Relaxed point defects in ZrSnO4 (Cmmm)

Each is one defect in a periodic cell, named by the atoms that it adds and removes. Nearby atoms may have rearranged, and its site needn't be the most stable one. Unless it was free, the lattice is the bulk crystal's, which may come from another functional.

Zr in place of one O atom (O47Sn12Zr13, charge +5, atomic moments summing to 0.6 μB), loosely relaxed in r2SCAN:
72
Lattice="6.866 -6.7986 0 6.866 6.7986 0 0 -6.7986 9.6541" pbc="T T T"
Zr 10.555 -2.877 -0.001
O 7.11 -5.645 1.34
O 3.264 2.101 1.382
O 3.444 -2.119 1.604
O 6.794 -1.303 1.626
O 6.813 1.305 1.592
O 10.324 2.048 1.592
Sn 6.736 -3.294 1.67
O 10.23 -2.006 1.736
Sn 3.609 -0.126 1.719
Sn 10.206 0.049 1.667
Sn 6.938 3.309 1.659
O 7.005 5.359 1.689
O 4.808 -6.775 3.143
Zr 6.934 -6.796 3.225
O 9.056 -6.782 3.212
O 5.499 -3.457 3.242
O 8.128 -3.479 3.164
Zr 10.263 -3.474 3.236
O 12.376 -3.472 3.171
O 1.325 -3.492 3.263
Zr 3.391 -3.448 3.252
O 4.816 -0.002 3.289
Zr 6.914 0.017 3.261
O 8.972 0.031 3.262
O 6.891 -8.146 4.785
O 6.867 -5.477 4.791
O 3.444 -4.775 4.829
O 10.312 -4.774 4.819
Sn 6.828 -3.415 4.836
Sn 13.693 -3.415 4.811
O 10.288 -2.107 4.782
Sn 10.358 -0.041 4.777
O 3.423 -2.11 4.865
O 6.894 -1.349 4.861
Sn 3.492 -0.041 4.87
O 6.866 1.32 4.859
O 4.817 -6.799 6.356
Zr 6.915 -6.783 6.384
O 8.972 -6.769 6.386
Zr 3.399 -3.474 6.412
O 8.191 -3.491 6.385
O 12.365 -3.455 6.405
Zr 10.257 -3.448 6.395
Zr 6.936 0 6.422
O 9.058 0.015 6.438
O 1.261 -3.478 6.484
O 5.51 -3.47 6.475
O 4.807 0.021 6.505
O 10.23 -8.807 7.914
Sn 3.614 -6.919 7.928
Sn 6.737 -10.09 7.977
O 3.443 -8.913 8.044
O 6.794 -8.099 8.021
Sn 10.206 -6.749 7.98
Sn 6.937 -3.489 7.99
O 7.004 -1.441 7.958
O 6.811 -5.493 8.056
O 10.323 -4.749 8.053
O 0.246 -5.648 8.308
O 3.264 -4.704 8.264
O 5.578 -10.282 9.65
O 8.202 -10.021 9.651
O 11.437 -7.132 9.651
O 4.712 -6.824 9.65
Zr 6.89 -6.804 9.651
O 8.953 -6.819 9.651
Zr 1.752 -5.153 9.651
O 8.198 -3.478 9.65
Zr 10.268 -3.443 9.65
O 5.666 -3.068 9.652
Zr 6.495 -0.549 9.65

Sn in place of one O atom (O47Sn13Zr12, charge +2), loosely relaxed in r2SCAN:
72
Lattice="6.866 -6.7986 0 6.866 6.7986 0 0 -6.7986 9.6541" pbc="T T T"
Zr 6.497 -6.406 0.008
O 4.75 0.214 0.041
O 3.511 -2.355 1.354
O 6.938 5.542 1.403
Sn 6.948 -3.358 1.637
O 10.339 -2.072 1.577
O 6.804 -1.33 1.571
Sn 10.141 -0.093 1.645
O 6.914 1.359 1.635
O 3.392 2.143 1.636
Sn 6.829 3.397 1.626
O 7.037 -5.436 1.667
Sn 3.425 0.129 1.699
O 10.168 1.918 1.778
O 4.768 -6.85 3.129
Zr 6.903 -6.862 3.232
O 5.556 -3.408 3.17
O 12.405 -3.365 3.207
O 1.305 -3.275 3.196
Zr 3.441 -3.338 3.168
O 8.92 -0.114 3.25
O 4.744 0.018 3.221
Zr 6.845 -0.006 3.22
Zr 10.301 -3.365 3.272
O 8.211 -3.333 3.253
O 8.956 -6.818 3.362
Sn 3.479 -6.768 4.743
O 6.783 -8.145 4.832
O 6.837 -5.469 4.804
O 3.455 -4.702 4.777
Sn 6.851 -3.407 4.813
Sn 13.716 -3.406 4.824
O 3.49 -2.037 4.781
O 10.359 -2.047 4.846
O 6.785 -1.344 4.804
O 6.822 1.334 4.832
Sn 10.341 -6.773 4.87
O 10.313 -4.718 4.852
O 8.942 0.01 6.212
O 8.92 -6.91 6.369
O 4.75 -6.765 6.385
Zr 6.844 -6.806 6.416
Zr 3.439 -3.353 6.354
O 1.345 -3.336 6.387
O 5.544 -3.343 6.433
O 8.173 -3.288 6.444
Zr 6.908 -0.05 6.398
O 12.421 -3.411 6.47
Zr 10.307 -3.345 6.457
O 4.77 -0.059 6.493
Sn 3.418 -6.633 7.896
O 10.181 -4.888 7.857
O 7.037 -12.242 7.983
Sn 6.948 -10.158 8.002
Sn 10.143 -6.89 7.977
O 6.89 -5.444 8.006
O 3.431 -4.625 7.987
Sn 6.831 -3.409 8.013
O 10.337 -8.863 8.062
O 6.784 -8.13 8.07
O 3.476 -9.191 8.285
O 7.023 -1.256 8.26
O 5.688 -10.634 9.646
O 8.221 -10.143 9.644
Sn 2.05 -8.198 9.614
Zr 6.756 -6.751 9.65
O 8.907 -6.792 9.641
O 11.418 -6.478 9.644
Zr 10.531 -4.018 9.647
Zr 3.459 -3.403 9.644
O 5.576 -3.404 9.644
O 8.237 -3.357 9.651

Sn in place of one O atom (O47Sn13Zr12, charge +4), loosely relaxed in r2SCAN:
72
Lattice="6.866 -6.7986 0 6.866 6.7986 0 0 -6.7986 9.6541" pbc="T T T"
Zr 6.459 6.234 0.001
O 6.972 -5.562 1.401
O 3.362 2.065 1.436
Sn 6.773 -3.398 1.641
O 3.404 -2.062 1.606
O 6.846 -1.365 1.62
Sn 10.215 0.059 1.65
O 6.802 1.287 1.585
O 10.276 2.082 1.6
O 10.262 -2.01 1.671
Sn 3.626 -0.065 1.73
Sn 6.924 3.307 1.657
O 6.972 5.375 1.706
O 4.796 -6.756 3.15
Zr 6.924 -6.768 3.225
O 9.05 -6.757 3.207
O 5.511 -3.451 3.232
O 8.151 -3.477 3.181
O 12.381 -3.466 3.182
Zr 3.403 -3.413 3.246
Zr 10.265 -3.438 3.234
Zr 6.921 -0.029 3.249
O 8.977 0.021 3.247
O 1.327 -3.476 3.255
O 4.827 -0.012 3.309
O 6.894 -8.146 4.78
Sn 3.483 -6.81 4.775
O 6.876 -5.482 4.821
O 3.444 -4.748 4.829
O 10.309 -4.747 4.819
Sn 6.837 -3.416 4.833
Sn 13.703 -3.415 4.815
O 10.292 -2.077 4.785
O 6.88 1.317 4.829
O 3.424 -2.077 4.863
O 6.893 -1.35 4.867
Sn 3.481 -0.01 4.874
O 4.825 -6.813 6.343
Zr 6.919 -6.828 6.4
O 8.976 -6.777 6.404
O 8.193 -3.475 6.394
Zr 3.399 -3.439 6.415
Zr 10.269 -3.415 6.403
O 12.378 -3.449 6.416
Zr 6.925 0.03 6.421
O 9.05 0.041 6.444
O 1.284 -3.473 6.468
O 5.515 -3.461 6.466
O 4.794 0.042 6.5
Sn 3.624 -6.865 7.921
O 6.973 -1.422 7.945
Sn 6.772 -10.195 8.009
O 3.403 -8.861 8.044
O 10.263 -8.809 7.979
O 6.845 -8.162 8.03
Sn 10.214 -6.739 8.001
O 10.278 -4.716 8.049
Sn 6.924 -3.49 7.992
O 6.801 -5.51 8.065
O 6.971 -12.358 8.245
O 3.363 -4.73 8.212
Sn 1.754 -5.476 9.649
O 8.211 -10.274 9.651
O 5.541 -10.208 9.653
Zr 10.479 -9.867 9.652
O 4.709 -6.857 9.652
Zr 6.877 -6.856 9.651
O 11.471 -6.868 9.652
O 8.943 -6.827 9.652
O 8.179 -3.447 9.652
Zr 10.277 -3.405 9.652
O 5.641 -3.021 9.651

Sn in place of one O atom (O47Sn13Zr12, charge +6), loosely relaxed in r2SCAN:
72
Lattice="6.866 -6.7986 0 6.866 6.7986 0 0 -6.7986 9.6541" pbc="T T T"
Zr 10.531 -2.965 -0.001
Sn 1.722 1.633 -0.001
O 7.147 -5.655 1.325
O 3.232 1.973 1.366
O 3.408 -2.067 1.601
O 6.722 -1.294 1.625
Sn 10.223 0.06 1.644
O 6.762 1.3 1.59
O 10.276 2.074 1.594
Sn 6.724 -3.293 1.659
O 10.269 -2.024 1.694
Sn 6.926 3.305 1.664
O 7.025 5.356 1.684
Sn 3.705 -0.105 1.812
O 4.831 -6.76 3.11
O 8.127 -3.454 3.145
Zr 6.963 -6.825 3.237
O 9.091 -6.79 3.22
O 5.489 -3.475 3.233
O 12.358 -3.481 3.173
Zr 3.376 -3.434 3.241
O 8.991 0.007 3.229
O 1.311 -3.494 3.268
Zr 10.244 -3.43 3.267
Zr 6.949 0.015 3.269
O 4.866 0.024 3.384
Sn 10.371 -0.015 4.736
O 6.91 -8.156 4.79
O 6.913 -5.485 4.78
O 3.419 -4.755 4.822
O 10.288 -4.754 4.826
Sn 6.816 -3.429 4.826
Sn 13.681 -3.429 4.821
O 10.29 -2.088 4.782
O 3.427 -2.09 4.869
O 6.91 -1.36 4.86
Sn 3.507 -0.014 4.912
O 6.91 1.312 4.868
O 4.866 -6.77 6.264
Zr 6.95 -6.78 6.379
O 8.992 -6.791 6.42
O 8.177 -3.497 6.382
O 12.355 -3.47 6.416
Zr 3.38 -3.433 6.384
Zr 10.242 -3.435 6.408
Zr 6.969 -0.025 6.412
O 9.092 0.008 6.429
O 1.259 -3.456 6.505
O 5.491 -3.483 6.474
O 4.831 0.04 6.539
Sn 3.709 -6.9 7.837
Sn 6.725 -10.085 7.991
O 3.406 -8.862 8.049
O 10.269 -8.825 7.957
O 6.72 -8.088 8.023
Sn 10.225 -6.74 8.006
Sn 6.924 -3.493 7.985
O 7.018 -1.446 7.961
O 6.758 -5.498 8.062
O 10.276 -4.724 8.055
O 0.286 -5.666 8.328
O 3.231 -4.832 8.284
Zr 6.469 -0.577 9.65
O 5.549 -10.294 9.65
O 8.175 -10.037 9.651
O 11.458 -6.973 9.652
O 4.594 -6.838 9.652
Zr 6.877 -6.805 9.653
O 8.929 -6.842 9.651
O 8.175 -3.483 9.651
Zr 10.248 -3.423 9.652
O 5.65 -3.035 9.653

Sn in place of one O atom (O47Sn13Zr12, charge +3, atomic moments summing to 0.8 μB), loosely relaxed in r2SCAN:
72
Lattice="6.866 -6.7986 0 6.866 6.7986 0 0 -6.7986 9.6541" pbc="T T T"
O 4.734 0.114 0.004
O 3.43 -2.221 1.396
O 6.971 5.534 1.385
Sn 6.934 -3.347 1.638
O 10.333 -2.075 1.583
O 6.805 -1.321 1.58
Sn 10.173 -0.077 1.649
O 6.885 1.344 1.62
O 3.401 2.098 1.611
Sn 6.804 3.377 1.629
O 7.008 -5.423 1.662
Sn 3.518 0.082 1.698
O 10.187 1.961 1.737
O 4.785 -6.841 3.133
Zr 6.917 -6.851 3.225
O 5.534 -3.388 3.168
O 12.393 -3.38 3.214
O 1.29 -3.304 3.191
Zr 3.414 -3.342 3.199
O 8.201 -3.338 3.245
O 4.783 0.01 3.25
Zr 6.881 -0.005 3.228
O 9.006 -6.855 3.281
Zr 10.286 -3.388 3.25
O 8.947 -0.083 3.253
O 6.817 -8.14 4.817
Sn 3.483 -6.784 4.762
O 6.869 -5.473 4.783
O 3.436 -4.719 4.778
Sn 6.84 -3.406 4.806
Sn 13.706 -3.405 4.827
O 10.346 -2.055 4.822
O 3.478 -2.05 4.807
O 6.82 -1.34 4.816
O 6.866 1.329 4.85
O 10.295 -4.725 4.852
Sn 3.482 0.015 4.865
O 9 -0.047 6.325
O 8.945 -6.883 6.375
O 4.782 -6.785 6.378
Zr 6.879 -6.804 6.405
Zr 3.422 -3.382 6.379
O 5.53 -3.371 6.42
O 1.334 -3.339 6.39
O 8.157 -3.311 6.443
Zr 10.281 -3.344 6.431
Zr 6.92 -0.046 6.407
O 12.4 -3.391 6.468
O 4.785 -0.046 6.495
Sn 3.512 -6.699 7.927
O 10.193 -4.845 7.894
O 7.01 -12.225 7.978
Sn 6.934 -10.146 7.998
Sn 10.174 -6.877 7.979
O 6.876 -5.455 8.015
O 3.414 -4.684 8.014
Sn 6.806 -3.423 8.006
O 10.332 -8.87 8.052
O 6.797 -8.121 8.055
O 3.414 -9.047 8.243
O 7 -1.263 8.254
O 5.655 -10.56 9.645
O 8.203 -10.14 9.644
Sn 1.918 -8.189 9.636
Zr 6.822 -6.77 9.645
O 8.923 -6.815 9.642
O 11.422 -6.494 9.644
Zr 10.51 -3.918 9.64
Zr 3.434 -3.399 9.644
O 5.562 -3.41 9.643
O 8.226 -3.366 9.648
Zr 6.487 -13.175 9.651

Sn in place of one O atom (O47Sn13Zr12, charge +5, atomic moments summing to 0.7 μB), loosely relaxed in r2SCAN:
72
Lattice="6.866 -6.7986 0 6.866 6.7986 0 0 -6.7986 9.6541" pbc="T T T"
Sn 1.753 1.476 0
O 7.043 -5.581 1.367
O 3.295 2.025 1.398
Sn 6.753 -3.356 1.646
O 3.405 -2.064 1.604
O 6.796 -1.336 1.621
Sn 10.215 0.06 1.646
O 6.783 1.292 1.588
O 10.284 2.075 1.594
O 10.255 -2.017 1.691
Sn 6.925 3.308 1.657
O 7.002 5.374 1.685
Sn 3.666 -0.088 1.773
O 4.811 -6.762 3.129
Zr 6.94 -6.795 3.231
O 9.069 -6.767 3.208
O 5.503 -3.461 3.233
O 8.14 -3.467 3.17
O 12.369 -3.469 3.174
Zr 3.392 -3.427 3.24
Zr 10.252 -3.439 3.249
O 8.985 0.017 3.241
O 1.32 -3.484 3.258
O 4.846 -0.001 3.345
Zr 6.935 -0.011 3.254
O 6.903 -8.151 4.782
O 6.891 -5.486 4.803
O 3.436 -4.754 4.825
O 10.303 -4.752 4.824
Sn 6.827 -3.423 4.834
Sn 13.692 -3.424 4.815
O 10.289 -2.085 4.785
Sn 10.359 -0.016 4.759
O 6.891 1.311 4.846
O 3.424 -2.086 4.865
O 6.902 -1.354 4.868
Sn 3.493 -0.014 4.89
O 4.846 -6.799 6.304
Zr 6.935 -6.81 6.394
O 8.984 -6.781 6.408
O 8.186 -3.485 6.392
O 12.37 -3.461 6.417
Zr 3.387 -3.439 6.4
Zr 10.258 -3.428 6.409
Zr 6.944 0.004 6.418
O 9.07 0.032 6.442
O 1.273 -3.468 6.48
O 5.503 -3.469 6.475
O 4.81 0.038 6.52
Sn 3.668 -6.884 7.877
Sn 6.755 -10.154 8.004
O 3.403 -8.86 8.045
O 10.255 -8.816 7.959
O 6.796 -8.134 8.028
Sn 10.215 -6.739 8.003
Sn 6.924 -3.49 7.992
O 7 -1.426 7.962
O 6.78 -5.505 8.062
O 10.284 -4.723 8.055
O 7.046 -12.383 8.284
O 3.294 -4.777 8.252
O 5.54 -10.24 9.651
O 8.198 -10.162 9.652
Zr 10.5 -9.795 9.652
O 11.458 -6.956 9.652
O 4.654 -6.846 9.652
Zr 6.876 -6.832 9.651
O 8.934 -6.833 9.651
O 8.179 -3.468 9.651
Zr 10.265 -3.412 9.651
O 5.64 -3.041 9.652
Zr 6.472 -0.545 9.651
